Relaxed surfaces of Zr2Si3 (I-4m2)

Miller indices refer to the conventional cell with roughly a = 3.7 Å, c = 74.5 Å. A slab's termination, or an adsorbate's site, needn't be the most stable one. Unless it was free, the lattice is the bulk crystal's, which may come from another functional.

A (001) slab (18 Si and 12 Zr atoms), relaxed in r2SCAN with the first 22 atoms held:
30
Lattice="3.7118 0 0 0 3.7118 0 0 0 50.7021" pbc="T T F"
Zr 0 0 12.554
Si 1.856 1.856 13.388
Si 1.856 0 14.922
Zr 0 1.856 15.592
Zr 1.856 0 17.683
Si 0 1.856 18.368
Si 0 0 19.926
Zr 1.856 1.856 20.609
Zr 0 0 22.694
Si 1.856 1.856 23.378
Si 0 1.856 24.935
Zr 1.856 0 25.62
Zr 0 1.856 27.711
Si 1.856 0 28.381
Si 0 0 29.915
Zr 1.856 1.856 30.749
Si 1.856 0 32.877
Si 0 1.856 32.878
Zr 0 0 35.024
Si 1.856 1.856 35.803
Si 0 1.856 37.341
Zr 1.856 0 38.137
Si 0 0 7.793
Zr 1.856 1.856 8.296
Si 1.856 0 10.425
Si 0 1.856 10.425
Si 0 0 40.272
Si 1.856 1.856 40.272
Zr 0 1.856 42.389
Si 1.856 0 42.905

A (118) slab (90 Si and 60 Zr atoms), relaxed in r2SCAN with the first 54 atoms held:
150
Lattice="5.2493 0 0 2.6247 38.692 0 0 0 27.6307" pbc="T T F"
Si 1.312 1.775 11.512
Si 3.937 1.776 11.513
Zr 5.249 27.231 11.871
Si 5.249 37.296 11.982
Si 2.625 27.981 12.083
Zr 2.625 38.046 12.193
Si 3.937 24.809 12.552
Si 6.562 24.81 12.552
Zr 3.937 34.693 12.612
Si 3.937 6.103 12.733
Si 5.249 11.275 12.827
Si 6.562 35.459 12.828
Zr 1.312 6.748 12.914
Si 3.937 16.453 12.923
Zr 2.625 11.933 13.013
Si 2.625 21.602 13.011
Zr 1.312 17.112 13.109
Zr 5.249 22.405 13.238
Si 2.625 32.282 13.295
Si 5.249 32.282 13.295
Zr 2.625 3.468 13.353
Zr 3.937 8.761 13.482
Si 5.249 4.271 13.58
Zr 5.249 13.94 13.578
Si 1.312 9.42 13.668
Zr 3.937 19.125 13.677
Si 2.625 14.598 13.764
Si 6.562 29.106 13.763
Si 6.562 19.77 13.858
Si 1.312 1.064 14.039
Si 3.937 1.063 14.039
Zr 3.937 29.872 13.979
Zr 2.625 26.519 14.398
Si 2.625 36.583 14.508
Si 5.249 27.269 14.609
Zr 5.249 37.334 14.72
Si 3.937 24.098 15.079
Si 6.562 24.097 15.078
Zr 6.562 33.981 15.138
Si 1.312 5.391 15.259
Zr 3.937 6.036 15.441
Si 2.625 10.563 15.353
Si 1.312 15.741 15.45
Si 3.937 34.747 15.354
Zr 5.249 11.221 15.539
Si 5.249 20.89 15.538
Zr 3.937 16.4 15.635
Zr 2.625 21.693 15.764
Si 2.625 31.57 15.822
Si 5.249 31.57 15.822
Zr 5.249 2.756 15.879
Zr 1.312 8.048 16.008
Si 2.625 3.559 16.106
Zr 2.625 13.227 16.104
Si 3.919 7.554 7.556
Si 5.194 12.761 7.635
Si 2.645 22.861 7.644
Si 3.957 17.923 7.73
Si 6.584 36.972 7.745
Zr 3.966 36.057 7.775
Zr 1.344 8.166 7.935
Zr 2.615 13.356 7.997
Zr 1.282 18.519 8.102
Si 2.649 25.134 8.218
Si 5.297 5.752 8.329
Si 1.325 10.882 8.286
Zr 3.952 10.23 8.434
Si 2.595 16.051 8.381
Zr 5.24 23.785 8.352
Si 2.668 33.645 8.386
Si 5.225 33.612 8.368
Zr 2.669 4.97 8.467
Zr 5.217 15.408 8.533
Zr 3.885 20.549 8.645
Si 6.471 21.18 8.56
Si 6.582 30.446 8.568
Si 1.373 2.439 9.045
Zr 3.937 31.246 9.024
Si 3.941 2.453 9.103
Si 2.698 38.127 9.234
Zr 2.589 27.894 9.43
Si 5.2 28.729 9.371
Zr 2.679 0.038 9.682
Zr 6.56 35.424 10.108
Si 1.305 6.793 10.211
Si 4.013 25.504 10.184
Si 6.474 25.49 10.169
Si 2.591 11.964 10.265
Zr 3.942 7.471 10.365
Zr 5.228 12.642 10.438
Si 1.318 17.127 10.361
Si 3.906 36.219 10.352
Zr 3.925 17.81 10.542
Si 5.253 22.242 10.455
Zr 2.61 23.09 10.64
Zr 5.275 4.218 10.818
Si 2.635 32.969 10.783
Si 5.234 32.966 10.785
Zr 1.319 9.499 10.907
Zr 2.618 14.672 11.002
Si 2.638 4.969 11.079
Si 3.94 10.134 11.122
Zr 6.549 19.832 11.121
Si 5.241 15.298 11.218
Si 3.944 29.744 11.225
Si 3.914 20.46 11.329
Zr 6.544 30.545 11.434
Si 3.956 8.741 16.213
Zr 1.307 18.406 16.224
Si 5.228 13.915 16.309
Si 3.956 28.443 16.253
Si 3.917 19.083 16.382
Si 1.327 0.358 16.544
Si 3.915 0.36 16.545
Zr 6.568 29.14 16.471
Zr 5.261 25.82 16.986
Si 5.282 35.811 16.985
Si 2.625 26.663 17.137
Zr 2.623 36.595 17.226
Si 3.866 23.402 17.481
Si 6.624 23.409 17.468
Zr 3.885 33.303 17.637
Zr 1.267 5.288 17.915
Si 3.886 4.643 18.026
Zr 2.607 10.458 18.031
Zr 1.333 15.644 18.139
Si 6.488 33.888 18.098
Si 5.238 9.81 18.174
Zr 5.287 20.958 18.188
Zr 2.615 2.067 18.323
Si 3.956 14.99 18.274
Si 2.653 20.107 18.251
Si 2.636 30.892 18.265
Si 5.255 30.931 18.271
Zr 3.921 7.349 18.475
Zr 5.245 12.511 18.565
Zr 3.963 17.707 18.641
Si 5.24 2.844 18.751
Si 1.345 7.926 18.828
Si 2.574 13.109 18.919
Zr 4.005 28.459 18.858
Si 6.515 38.362 18.934
Si 1.285 18.299 19.039
Si 6.661 27.73 18.972
Si 3.947 38.396 18.962
Zr 2.625 25.145 19.265
Si 5.231 23.83 19.445
Si 2.603 35.044 19.585
Zr 5.217 35.955 19.56
Si 5.21 26.133 19.95

A (116) slab (72 Si and 48 Zr atoms), relaxed in r2SCAN with the first 46 atoms held:
120
Lattice="5.2493 0 0 0 38.0637 0 0 0 25.0919" pbc="T T F"
Zr 0 1.877 10.728
Zr 2.625 14.483 10.711
Si 3.937 8.647 10.818
Zr 3.937 21.703 10.896
Zr 1.312 9.303 10.957
Si 1.312 22.358 11.035
Zr 0 16.522 11.142
Zr 2.625 29.128 11.125
Si 2.625 17.191 11.283
Si 0 29.891 11.286
Zr 3.937 11.349 11.389
Zr 1.312 36.623 11.368
Si 1.312 12.019 11.531
Si 3.937 37.402 11.533
Zr 2.625 6.059 11.612
Si 0 6.875 11.785
Si 1.312 26.757 11.965
Si 3.937 26.758 11.965
Si 0 34.263 12.21
Si 2.625 34.263 12.21
Si 1.312 3.706 12.456
Si 3.937 3.705 12.456
Si 0 23.587 12.636
Zr 2.625 24.404 12.808
Si 1.312 18.444 12.89
Si 3.937 31.125 12.888
Zr 3.937 19.114 13.031
Si 0 0.571 13.135
Si 2.625 13.271 13.137
Zr 1.312 31.903 13.053
Zr 2.625 1.334 13.296
Zr 0 13.94 13.279
Si 1.312 8.104 13.386
Zr 3.937 8.76 13.525
Zr 1.312 21.16 13.464
Si 3.937 21.815 13.602
Zr 2.625 15.979 13.71
Zr 0 28.585 13.693
Si 0 16.649 13.851
Si 2.625 29.348 13.854
Zr 3.937 36.08 13.936
Zr 1.312 10.806 13.957
Si 3.937 11.476 14.099
Si 1.312 36.859 14.1
Zr 0 5.516 14.18
Si 2.625 6.332 14.353
Si 0.018 24.662 7.413
Si 1.351 19.585 7.61
Si 3.95 32.077 7.643
Zr 2.631 25.416 7.838
Si 5.23 1.521 7.886
Si 2.585 14.419 7.89
Zr 3.929 20.182 7.942
Si 1.289 9.23 8.138
Zr 1.287 32.899 8.095
Zr 0.004 15.034 8.214
Si 3.902 22.907 8.211
Zr 2.645 2.35 8.339
Si 5.244 17.758 8.411
Zr 1.286 22.275 8.367
Zr 3.966 9.859 8.471
Zr 2.613 17.122 8.596
Si 2.553 30.451 8.554
Si 3.956 12.591 8.676
Zr 5.194 29.681 8.688
Zr 1.335 11.948 8.842
Si 1.379 37.96 8.797
Zr 3.987 37.199 8.937
Si 2.665 7.472 9.013
Zr 0.043 6.706 9.174
Si 1.292 27.28 9.418
Si 3.938 27.276 9.41
Si 2.63 34.783 9.637
Si 5.232 34.785 9.66
Si 3.959 4.272 9.848
Si 1.317 4.239 9.922
Si 2.642 24.072 10.076
Si 3.958 18.958 10.302
Zr 5.24 24.886 10.257
Zr 1.316 19.644 10.426
Si 1.319 31.61 10.362
Zr 3.922 32.391 10.49
Si 2.606 1.06 10.606
Si 5.231 13.787 10.56
Si 1.315 26.229 14.444
Si 3.957 26.201 14.457
Si 0.004 33.716 14.695
Si 2.639 33.725 14.708
Si 1.297 3.153 14.947
Si 3.928 3.168 14.93
Zr 0.044 23.798 15.345
Si 2.675 23.034 15.487
Zr 1.346 18.504 15.578
Zr 3.998 31.285 15.576
Si 3.967 17.864 15.735
Zr 5.203 0.722 15.826
Zr 2.606 13.318 15.819
Si 1.392 30.59 15.758
Si 2.564 0.018 15.997
Si 5.235 12.68 16
Zr 3.972 20.611 15.951
Zr 1.265 8.14 16.054
Si 3.885 7.5 16.196
Zr 0.005 15.414 16.208
Zr 2.669 28.035 16.198
Si 1.313 21.22 16.285
Zr 1.304 35.526 16.442
Zr 3.919 10.242 16.455
Si 2.588 16.03 16.526
Si 0.051 28.786 16.572
Zr 2.607 4.94 16.682
Si 1.342 10.846 16.783
Si 1.512 25.574 16.76
Si 4.1 25.819 16.835
Si 3.916 36.284 16.809
Si 5.236 5.729 17.049
Si 2.564 33.106 17.043
Si 5.196 33.256 17.068
Si 1.281 2.623 17.308
Si 3.899 2.622 17.277

A (110) slab (72 Si and 48 Zr atoms), relaxed in r2SCAN with the first 60 atoms held:
120
Lattice="5.2493 0 0 -2.6247 37.2404 0 0 0 24.1863" pbc="T T F"
Si 0 0 10.125
Si 2.625 0 10.125
Si 0 4.469 10.125
Zr 2.625 5.248 10.125
Zr 0 9.523 10.125
Si 2.625 10.357 10.125
Si 0 16.894 10.125
Zr 2.625 17.578 10.125
Zr 0 19.662 10.125
Si 2.625 20.346 10.125
Si 0 26.883 10.125
Zr 2.625 27.718 10.125
Zr 0 31.992 10.125
Si 2.625 32.772 10.125
Zr 3.937 2.134 11.437
Si 1.312 2.93 11.437
Si 1.312 7.394 11.437
Si 3.937 7.395 11.437
Si 3.937 11.891 11.437
Zr 1.312 12.561 11.437
Zr 3.937 14.652 11.437
Si 1.312 15.337 11.437
Si 1.312 21.904 11.437
Zr -1.312 22.589 11.437
Zr 1.312 24.68 11.437
Si -1.312 25.35 11.437
Si -1.312 29.846 11.437
Si 1.312 29.847 11.437
Si 1.312 34.31 11.437
Zr -1.312 35.106 11.437
Si 0 0 12.749
Si 2.625 0 12.749
Si 2.625 4.469 12.749
Zr 0 5.248 12.749
Zr 2.625 9.523 12.749
Si 0 10.357 12.749
Si 2.625 16.894 12.749
Zr 0 17.578 12.749
Zr 2.625 19.662 12.749
Si 0 20.346 12.749
Si 2.625 26.883 12.749
Zr 0 27.718 12.749
Zr 2.625 31.992 12.749
Si 0 32.772 12.749
Zr 1.312 2.134 14.062
Si 3.937 2.93 14.062
Si 1.312 7.395 14.062
Si 3.937 7.394 14.062
Si 1.312 11.891 14.062
Zr 3.937 12.561 14.062
Zr 1.312 14.652 14.062
Si 3.937 15.337 14.062
Si -1.312 21.904 14.062
Zr 1.312 22.589 14.062
Zr -1.312 24.68 14.062
Si 1.312 25.35 14.062
Si -1.312 29.847 14.062
Si 1.312 29.846 14.062
Si -1.312 34.31 14.062
Zr 1.312 35.106 14.062
Si 2.648 4.401 7.406
Si -0.01 10.406 7.406
Si 2.581 16.914 7.37
Si 0.043 20.326 7.37
Si 2.634 26.835 7.406
Si -0.023 32.839 7.406
Zr 0.015 17.604 7.569
Zr 2.61 19.637 7.569
Si 0 0 7.712
Si 2.625 0 7.721
Zr 0.027 5.236 7.654
Zr 2.629 9.557 7.66
Zr -0.004 27.684 7.66
Zr 2.598 32.004 7.654
Si 3.977 15.296 8.536
Si -1.352 21.945 8.536
Si 4.011 2.878 8.56
Si 1.358 11.935 8.571
Si 1.267 25.306 8.571
Si -1.386 34.363 8.56
Zr 1.369 2.171 8.812
Si 1.336 7.399 8.818
Zr 3.974 12.514 8.83
Zr 1.355 14.732 8.815
Zr 1.27 22.509 8.815
Zr -1.349 24.726 8.83
Si 1.289 29.842 8.818
Zr 1.256 35.069 8.812
Si 3.945 7.379 8.863
Si -1.321 29.861 8.863
Si 0 0 15.363
Si 2.625 0 15.372
Zr 2.557 5.219 15.372
Zr -0.048 9.575 15.389
Zr 2.604 17.506 15.371
Zr 0.02 19.734 15.371
Zr 2.673 27.665 15.389
Zr 0.067 32.021 15.372
Si -0.077 4.524 15.632
Si 2.565 10.309 15.624
Si -0.022 16.93 15.645
Si 2.647 20.31 15.645
Si 0.06 26.931 15.624
Si 2.702 32.716 15.632
Zr 3.909 2.164 16.537
Si 1.271 7.407 16.459
Si 3.9 7.365 16.472
Si 1.354 29.833 16.459
Si -1.276 29.875 16.472
Zr -1.284 35.076 16.537
Zr 1.27 12.577 16.606
Zr 3.92 14.615 16.619
Zr -1.295 22.625 16.619
Zr 1.355 24.663 16.606
Si 1.283 2.987 16.78
Si 3.931 11.884 16.821
Si 1.349 15.31 16.812
Si 1.276 21.93 16.812
Si -1.306 25.356 16.821
Si 1.342 34.253 16.78

A (114) slab (72 Si and 48 Zr atoms), relaxed in r2SCAN:
120
Lattice="5.2493 0 0 2.6247 37.6086 0 0 0 25.3365" pbc="T T F"
Si 5.255 9.583 7.581
Si 3.957 2.068 7.838
Zr 2.642 8.688 7.759
Si 6.605 21.169 7.783
Zr 1.337 1.187 8.012
Zr 3.928 21.813 8.091
Si 2.591 32.153 8.066
Zr 5.202 31.258 8.242
Si 3.941 24.537 8.258
Si 2.598 16.058 8.376
Zr 6.527 23.826 8.388
Si 1.349 6.374 8.659
Si 3.972 6.391 8.719
Zr 5.266 16.683 8.675
Si 5.242 19.411 8.704
Si 1.372 10.966 8.898
Zr 2.611 18.792 8.926
Si 2.616 36.513 8.924
Si 5.257 36.458 8.906
Si 3.882 28.929 9.142
Si 5.314 3.402 9.182
Zr 3.986 11.487 9.245
Si 6.524 28.965 9.17
Si 3.971 14.278 9.287
Si 6.478 33.482 9.4
Zr 2.682 4.072 9.539
Zr 1.349 13.697 9.506
Si 2.578 25.913 9.651
Zr 3.871 34.167 9.76
Zr 5.21 26.623 10.008
Zr 5.277 8.397 10.166
Si 2.623 9.226 10.296
Zr 3.928 0.872 10.419
Si 3.957 20.719 10.525
Si 1.278 1.674 10.558
Zr 6.563 21.408 10.606
Zr 2.61 30.953 10.638
Si 5.26 31.76 10.783
Zr 3.941 23.479 10.887
Si 6.595 24.172 11.01
Si 1.355 6.071 11.141
Si 3.915 6.069 11.15
Si 5.233 15.615 11.112
Zr 2.623 16.298 11.177
Si 5.204 36.15 11.373
Si 2.642 36.154 11.378
Zr 5.258 18.368 11.485
Si 2.626 19.022 11.612
Si 3.957 28.614 11.602
Si 6.524 28.621 11.613
Si 3.956 10.532 11.757
Zr 1.318 11.184 11.801
Si 2.627 2.966 12.017
Zr 5.236 3.744 12.068
Zr 3.943 13.278 12.068
Si 1.322 13.918 12.196
Si 3.915 33.053 12.235
Zr 6.559 33.83 12.289
Si 5.247 25.485 12.477
Zr 2.628 26.299 12.533
Zr 2.628 8.013 12.804
Si 5.246 8.827 12.861
Zr 1.31 0.48 13.045
Si 3.914 1.258 13.101
Si 6.572 20.393 13.141
Zr 3.943 21.034 13.268
Zr 5.236 30.567 13.269
Si 2.627 31.345 13.319
Zr 6.568 23.127 13.537
Si 3.956 23.779 13.58
Si 1.274 5.691 13.724
Si 3.957 5.697 13.735
Si 2.625 15.29 13.725
Zr 5.257 15.944 13.852
Si 2.58 35.77 13.962
Si 5.267 35.765 13.956
Zr 2.623 18.014 14.161
Si 5.232 18.697 14.225
Si 3.915 28.243 14.187
Si 6.605 28.24 14.196
Si 1.345 10.14 14.327
Zr 3.94 10.833 14.45
Si 5.26 2.55 14.552
Zr 2.609 3.357 14.698
Zr 1.313 12.904 14.731
Si 3.956 13.593 14.812
Si 6.527 32.638 14.777
Zr 3.927 33.44 14.916
Si 2.623 25.086 15.041
Zr 5.277 25.915 15.172
Zr 5.21 7.688 15.329
Zr 3.87 0.142 15.576
Si 2.577 8.401 15.686
Zr 6.597 20.615 15.832
Zr 2.681 30.24 15.797
Si 1.229 0.827 15.935
Si 3.969 20.034 16.049
Zr 3.985 22.826 16.093
Si 1.275 5.344 16.167
Si 3.881 5.381 16.195
Si 5.314 30.91 16.154
Zr 2.611 15.52 16.413
Si 6.62 23.346 16.439
Si 5.239 35.407 16.411
Si 2.633 35.461 16.429
Si 5.242 14.902 16.634
Si 3.971 27.92 16.617
Zr 5.265 17.629 16.662
Si 6.598 27.938 16.679
Zr 1.277 10.487 16.949
Si 2.597 18.254 16.961
Zr 5.201 3.05 17.093
Si 3.94 9.775 17.079
Zr 3.927 12.499 17.246
Si 2.59 2.157 17.27
Zr 6.586 33.125 17.323
Si 3.956 32.244 17.498
Si 1.355 13.144 17.554
Zr 2.641 25.623 17.578
Si 5.254 24.729 17.757

A (1 1 16) slab (90 Si and 60 Zr atoms), relaxed in r2SCAN with the first 78 atoms held:
150
Lattice="5.2493 0 0 2.6247 42.752 0 0 0 28.9008" pbc="T T F"
Zr 2.625 22.711 11.873
Si 6.562 25.375 11.868
Si 3.937 14.992 12.04
Si 1.312 20.197 11.962
Si 3.937 20.198 11.962
Zr 2.625 17.699 12.06
Zr 3.937 31.076 12.069
Si 5.249 33.754 12.073
Si 2.625 28.572 12.164
Si 5.249 28.572 12.164
Si 5.249 23.391 12.256
Zr 3.937 26.068 12.259
Zr 2.625 39.445 12.269
Si 3.937 42.153 12.288
Si 3.937 36.946 12.366
Si 6.562 36.947 12.367
Si 6.562 31.769 12.46
Zr 2.625 34.433 12.456
Si 3.937 10.701 12.634
Zr 6.562 42.736 12.618
Zr 5.249 8.104 12.676
Si 5.249 40.172 12.678
Si 2.625 8.7 13.012
Zr 1.312 11.298 12.97
Zr 1.312 1.806 13.644
Si 2.625 4.404 13.603
Zr 5.249 4.999 13.939
Si 2.625 15.683 13.936
Si 3.937 2.402 13.981
Zr 3.937 13.119 13.997
Si 1.312 18.909 14.248
Si 3.937 18.908 14.248
Zr 5.249 21.422 14.159
Si 3.937 24.086 14.154
Si 1.312 13.703 14.326
Zr 5.249 16.41 14.346
Zr 6.562 29.787 14.356
Si 2.625 32.465 14.359
Si 2.625 22.102 14.542
Zr 6.562 24.779 14.545
Si 2.625 27.283 14.45
Si 5.249 27.283 14.45
Zr 5.249 38.156 14.555
Si 6.562 40.864 14.575
Si 3.937 30.48 14.746
Zr 5.249 33.144 14.742
Si 3.937 35.658 14.653
Si 6.562 35.657 14.652
Si 1.312 9.412 14.92
Zr 3.937 41.447 14.904
Zr 2.625 6.815 14.962
Si 2.625 38.883 14.965
Si 5.249 7.411 15.298
Zr 3.937 10.009 15.256
Zr 3.937 0.517 15.931
Si 5.249 3.114 15.889
Zr 2.625 3.71 16.225
Si 5.249 14.394 16.223
Si 1.312 1.113 16.267
Zr 1.312 11.83 16.283
Zr 2.625 20.133 16.445
Si 6.562 22.797 16.441
Si 1.312 17.619 16.534
Si 3.937 17.62 16.535
Si 3.937 12.414 16.612
Zr 2.625 15.121 16.632
Zr 3.937 28.498 16.642
Si 5.249 31.176 16.645
Si 2.625 25.994 16.737
Si 5.249 25.994 16.737
Si 5.249 20.812 16.828
Zr 3.937 23.49 16.832
Zr 2.625 36.867 16.841
Si 3.937 34.368 16.939
Si 6.562 34.369 16.939
Si 3.937 39.574 16.861
Si 6.562 29.191 17.033
Zr 2.625 31.855 17.028
Si 1.279 2.052 7.6
Si 5.261 37.33 7.589
Si 2.664 0.127 7.912
Si 6.598 39.477 7.901
Zr 2.653 42.083 7.874
Si 3.943 39.451 7.954
Zr 3.959 2.557 8.12
Zr 2.634 37.036 8.059
Si 2.572 7.097 8.924
Zr 1.325 4.442 9.09
Si 3.949 5.113 9.105
Zr 5.243 7.587 9.427
Si 2.556 34.821 9.552
Si 3.939 27.587 9.675
Si 2.641 29.756 9.947
Zr 6.62 32.306 9.931
Si 3.927 0.677 9.996
Si 5.244 29.766 9.962
Si 4.043 33.103 10.013
Zr 5.282 40.792 9.999
Zr 6.556 27.344 10.12
Zr 5.247 35.723 10.127
Si 3.957 38.236 10.129
Si 6.573 38.231 10.129
Zr 1.313 1.289 10.307
Si 1.355 12.102 10.26
Zr 2.61 9.456 10.437
Si 2.636 41.461 10.417
Si 5.241 10.112 10.462
Zr 3.936 12.569 10.749
Zr 3.945 3.137 11.32
Si 5.219 5.681 11.281
Si 5.224 16.942 11.516
Zr 2.608 6.304 11.614
Si 1.316 3.699 11.676
Zr 1.295 14.418 11.785
Zr 6.544 40.149 17.116
Si 3.941 8.115 17.225
Zr 5.232 5.511 17.286
Si 5.224 37.624 17.385
Si 2.595 6.134 17.62
Zr 1.32 8.677 17.581
Zr 3.936 41.998 18.152
Si 2.617 1.702 18.439
Zr 5.235 2.359 18.463
Si 2.636 13.105 18.484
Zr 3.938 10.525 18.594
Si 6.604 42.464 18.641
Si 1.323 16.335 18.772
Si 3.957 16.331 18.772
Zr 5.247 18.843 18.773
Zr 6.556 27.222 18.781
Si 1.302 11.137 18.904
Zr 5.282 13.774 18.901
Si 4.043 21.463 18.888
Si 5.244 24.8 18.939
Zr 1.37 22.26 18.97
Si 2.641 24.81 18.954
Si 3.939 26.98 19.226
Si 2.556 19.745 19.349
Zr 2.618 4.228 19.474
Si 1.325 6.701 19.796
Zr 3.95 7.373 19.81
Si 5.196 4.717 19.977
Zr 1.334 9.257 20.781
Zr 2.634 17.53 20.842
Si 3.943 15.115 20.947
Si 5.289 11.687 20.989
Zr 2.653 12.483 21.027
Si 1.349 15.089 21
Si 3.904 9.762 21.301
Si 5.261 17.236 21.311

A (112) slab (72 Si and 48 Zr atoms), relaxed in r2SCAN with the first 45 atoms held:
120
Lattice="5.2493 0 0 0 37.3328 0 0 0 25.1588" pbc="T T F"
Zr 1.312 14.523 10.628
Si 0 32.691 10.593
Si 3.937 15.207 10.677
Si 0 37.148 10.907
Si 2.625 37.148 10.907
Si 3.937 21.757 11.138
Si 0 4.273 11.222
Zr 1.312 22.441 11.186
Zr 2.625 5.051 11.276
Zr 3.937 24.526 11.333
Si 1.312 25.195 11.381
Zr 0 9.315 11.577
Si 2.625 10.147 11.636
Si 1.312 29.68 11.697
Si 3.937 29.681 11.697
Si 3.937 34.133 12.01
Si 0 16.668 12.095
Zr 2.625 17.35 12.143
Zr 1.312 34.927 12.066
Zr 0 19.429 12.29
Si 2.625 20.111 12.338
Zr 3.937 1.852 12.367
Si 1.312 2.646 12.423
Si 1.312 7.099 12.736
Si 3.937 7.1 12.736
Si 0 26.632 12.797
Zr 2.625 27.465 12.856
Si 3.937 11.584 13.052
Zr 1.312 12.253 13.1
Zr 3.937 14.339 13.247
Zr 0 31.728 13.157
Si 2.625 32.506 13.211
Si 1.312 15.022 13.295
Si 0 36.964 13.526
Si 2.625 36.964 13.526
Si 2.625 4.089 13.84
Si 1.312 21.573 13.756
Zr 3.937 22.256 13.805
Zr 0 4.866 13.895
Zr 1.312 24.342 13.952
Si 3.937 25.01 13.999
Zr 2.625 9.13 14.195
Si 0 9.962 14.254
Si 1.312 29.496 14.315
Si 3.937 29.495 14.315
Si 0.012 26.985 7.483
Si 3.927 11.943 7.679
Si 1.454 7.378 7.792
Si 4.116 7.605 7.819
Zr 2.624 27.792 7.804
Zr 1.336 12.611 7.949
Si 1.271 15.357 7.93
Si 2.599 32.931 7.901
Zr 3.949 14.649 8.076
Zr 5.221 32.082 8.083
Si 2.653 4.469 8.445
Si 1.345 21.967 8.403
Si 2.671 0.039 8.519
Si 3.894 25.351 8.503
Si 0.054 37.263 8.502
Zr 3.921 22.611 8.624
Zr 0.031 5.267 8.72
Si 0.039 10.242 8.712
Zr 1.283 24.74 8.751
Zr 2.656 9.56 8.984
Si 1.3 29.868 9.147
Si 3.91 29.856 9.113
Si 1.233 34.382 9.139
Si 2.647 16.895 9.209
Si 5.233 20.264 9.446
Zr 3.88 35.074 9.447
Si 3.998 2.834 9.54
Zr 0.019 17.456 9.52
Zr 1.359 2.102 9.749
Zr 2.609 19.672 9.683
Si 1.324 7.299 10.2
Si 3.936 7.278 10.21
Si 2.637 26.765 10.199
Zr 5.236 27.598 10.27
Si 1.279 11.718 10.437
Zr 3.932 12.43 10.47
Zr 2.608 31.944 10.579
Si 1.286 33.878 14.598
Zr 3.94 34.7 14.635
Si 2.648 16.452 14.72
Zr 0.01 17.155 14.782
Zr 2.612 19.249 14.933
Zr 1.299 1.713 14.962
Si 3.944 2.506 14.988
Si 5.227 19.955 14.968
Si 3.92 6.905 15.344
Si 1.305 6.911 15.355
Zr 0.052 27.23 15.484
Zr 3.902 12.018 15.696
Si 2.686 26.464 15.67
Zr 2.687 31.57 15.774
Si 1.27 11.425 15.914
Zr 1.274 14.23 15.872
Si 0.071 32.21 16.099
Si 2.631 36.776 16.093
Si 5.246 36.775 16.095
Si 3.901 14.771 16.194
Zr 2.569 4.628 16.392
Zr 1.353 22.023 16.408
Zr 3.981 24.148 16.495
Si 5.179 3.89 16.629
Zr 0 8.986 16.657
Si 3.973 21.407 16.657
Si 1.32 24.804 16.737
Si 3.967 29.305 16.706
Si 1.338 29.368 16.722
Si 2.638 9.818 16.968
Zr 1.336 34.542 17.11
Zr 2.61 17.016 17.318
Si 3.963 33.713 17.303
Zr 3.914 1.515 17.4
Si 0.044 16.305 17.477
Zr 0.013 19.038 17.464
Si 1.324 2.39 17.742
Si 2.577 19.719 17.72
